Relaxed structures from a DFT study of the aqueous oxidation of the Si-Si bond of SiF-Si at a corner of a ten-atom cage cut from silicon and capped with H, as on a (111) face (a cluster model of silicon) by HO2⁻; 3 further explicit waters, multistep oxidation

They can include metastable forms and fragments. Learned potentials proposed many of the starting structures.

The reactants' complex (1 F, 22 H, 5 O and 10 Si atoms, charge -1, singlet), relaxed in B3LYP-D4 in a continuum of water:
38
pbc="F F F"
F -1.297 -1.269 2.371
Si -1.17 -0.825 0.777
Si -0.849 1.498 0.637
Si -0.706 2.075 -1.638
Si -2.693 1.48 -2.735
Si -3.029 -0.836 -2.56
Si -1.223 -1.975 -3.535
Si 0.771 -1.376 -2.451
Si 1.083 0.942 -2.65
Si 0.625 -1.991 -0.188
Si -3.178 -1.42 -0.29
O 2.23 0.33 3.026
O 2.854 -0.932 3.426
O 3.493 2.11 4.513
O -0.009 0.434 4.407
O 3.505 1.05 0.842
H -2.009 2.191 1.263
H 0.39 1.907 1.348
H -0.494 3.548 -1.745
H -3.846 2.204 -2.131
H -2.603 1.866 -4.171
H -4.299 -1.22 -3.242
H -1.131 -1.621 -4.979
H -1.438 -3.444 -3.429
H 1.919 -2.098 -3.072
H 1.143 1.305 -4.093
H 2.371 1.338 -2.018
H 0.379 -3.455 -0.076
H 1.889 -1.671 0.529
H -3.399 -2.885 -0.146
H -4.314 -0.706 0.354
H 2.566 -1.544 2.729
H 3.087 2.058 5.39
H 3.005 1.421 3.963
H 0.843 0.389 3.87
H -0.624 -0.132 3.917
H 2.997 0.757 1.662
H 3.159 0.499 0.125

The products' complex (1 F, 22 H, 5 O and 10 Si atoms, charge -1, singlet), relaxed in B3LYP-D4 in a continuum of water:
38
pbc="F F F"
F -3.175 -1.344 1.558
Si -1.779 -0.578 1.103
Si -2.519 1.063 -0.44
Si -1.062 2.887 -0.721
Si -0.272 3.681 1.341
Si 0.77 1.933 2.506
Si 2.545 1.028 1.254
Si 2.309 0.879 -1.086
Si 0.834 2.447 -2.027
Si 1.76 -1.235 -1.953
Si -0.891 0.375 3.07
O -0.774 -1.64 0.463
O 0.138 -1.549 -1.892
O 1.205 -2.873 1.77
O -1.771 -4.131 -0.189
O -1.012 -3.805 -2.925
H -3.809 1.633 0.049
H -2.788 0.441 -1.769
H -1.823 3.981 -1.397
H 0.69 4.793 1.097
H -1.391 4.222 2.164
H 1.374 2.475 3.761
H 3.725 1.906 1.504
H 2.899 -0.317 1.793
H 3.668 1.181 -1.634
H 1.549 3.743 -2.209
H 0.435 1.97 -3.382
H 2.138 -1.243 -3.391
H 2.542 -2.302 -1.268
H -0.327 -0.679 3.96
H -1.942 1.103 3.838
H -0.271 -1.57 -0.947
H 0.477 -2.382 1.298
H 1.908 -2.218 1.886
H -1.442 -3.246 0.101
H -1.583 -4.133 -1.151
H -0.586 -2.958 -2.643
H -1.748 -3.537 -3.495

An intermediate (1 F, 22 H, 5 O and 10 Si atoms, charge -1, singlet), relaxed in B3LYP-D4 in a continuum of water:
38
pbc="F F F"
F -0.377 1.048 2.556
Si 0.481 0.122 1.203
Si 1.71 -1.316 -0.406
Si 1.817 -0.686 -2.674
Si 2.794 1.437 -2.846
Si 1.675 2.861 -1.359
Si -0.581 3.031 -1.977
Si -1.561 0.903 -2.063
Si -0.35 -0.461 -3.534
Si -1.576 -0.095 0.068
Si 1.862 1.994 0.82
O -3.083 -0.288 3.888
O -1.775 -0.126 4.474
O -0.328 -3.452 2.318
O 0.939 -1.028 2.395
O -2.917 -2.674 2.659
H 3.146 -1.5 -0.006
H 1.169 -2.718 -0.434
H 2.586 -1.651 -3.518
H 2.711 1.961 -4.24
H 4.238 1.388 -2.477
H 2.293 4.221 -1.399
H -1.31 3.886 -0.996
H -0.693 3.696 -3.308
H -2.969 1.041 -2.547
H -1.023 -1.788 -3.632
H -0.33 0.126 -4.905
H -2.751 0.46 0.802
H -1.874 -1.543 -0.15
H 3.29 1.59 0.998
H 1.634 3.125 1.769
H -1.275 0.351 3.764
H -1.981 -2.968 2.508
H -0.181 -3.833 1.438
H 0.18 -2.603 2.311
H 0.714 -0.76 3.3
H -3.292 -2.58 1.77
H -3.012 -1.173 3.43

An intermediate (1 F, 22 H, 5 O and 10 Si atoms, charge -1, singlet), relaxed in B3LYP-D4 in a continuum of water:
38
pbc="F F F"
F 1.16 -0.752 2.535
Si 0.473 0.165 1.238
Si 0.816 -1.609 -0.292
Si -1.158 -2.404 -1.293
Si -2.867 -2.626 0.298
Si -3.426 -0.533 1.196
Si -3.99 0.95 -0.526
Si -2.093 1.211 -1.874
Si -1.8 -0.859 -2.932
Si -0.192 1.754 -0.58
Si -1.598 0.382 2.358
O 2.634 1.413 2.524
O 1.658 1.446 1.414
O 4.387 0.123 -1.029
O 3.432 2.607 -0.352
O 4.259 -0.565 1.623
H 1.524 -2.784 0.302
H 1.684 -1.145 -1.419
H -0.902 -3.737 -1.919
H -2.425 -3.541 1.39
H -4.069 -3.245 -0.332
H -4.58 -0.698 2.13
H -5.145 0.44 -1.32
H -4.406 2.251 0.073
H -2.373 2.25 -2.913
H -0.731 -0.782 -3.97
H -3.051 -1.293 -3.617
H -0.48 3.143 -0.09
H 0.87 1.951 -1.62
H -1.908 1.832 2.557
H -1.594 -0.224 3.724
H 3.659 -0.316 -1.496
H 4.065 1.047 -0.875
H 4.314 -0.402 0.647
H 4.081 3.03 0.231
H 2.74 2.256 0.257
H 3.794 -1.411 1.711
H 3.24 0.674 2.239

An intermediate (1 F, 22 H, 5 O and 10 Si atoms, charge -1, singlet), relaxed in B3LYP-D4 in a continuum of water:
38
pbc="F F F"
F 1.182 0.979 -3.315
Si 0.87 0.712 -1.709
Si -1.087 1.975 -1.336
Si -3.067 0.71 -1.229
Si -2.811 -1.307 -2.394
Si -1.225 -2.644 -1.301
Si -1.914 -3.011 0.917
Si -2.018 -0.981 2.08
Si -3.668 0.289 1.002
Si 0.081 0.107 1.976
Si 0.891 -1.645 -1.54
O 2.066 2.66 2.226
O 1.831 3.344 0.979
O 4.495 1.364 2.226
O 4.177 -0.016 -0.08
O 2.135 1.415 -0.91
H -0.939 2.785 -0.099
H -1.211 2.933 -2.475
H -4.14 1.515 -1.887
H -2.383 -1.039 -3.797
H -4.12 -2.019 -2.455
H -1.156 -3.959 -2.009
H -0.924 -3.924 1.562
H -3.2 -3.771 0.845
H -2.532 -1.272 3.458
H -5 -0.386 1.003
H -3.861 1.608 1.676
H 0.916 -1.159 2.122
H 0.027 0.072 0.447
H 1.471 -2.164 -2.818
H 1.818 -2.061 -0.454
H 2.914 0.844 -0.628
H 3.649 1.873 2.238
H 5.194 2.032 2.164
H 4.355 0.435 0.788
H 3.874 -0.908 0.152
H 1.988 2.643 0.288
H 1.321 1.969 2.285
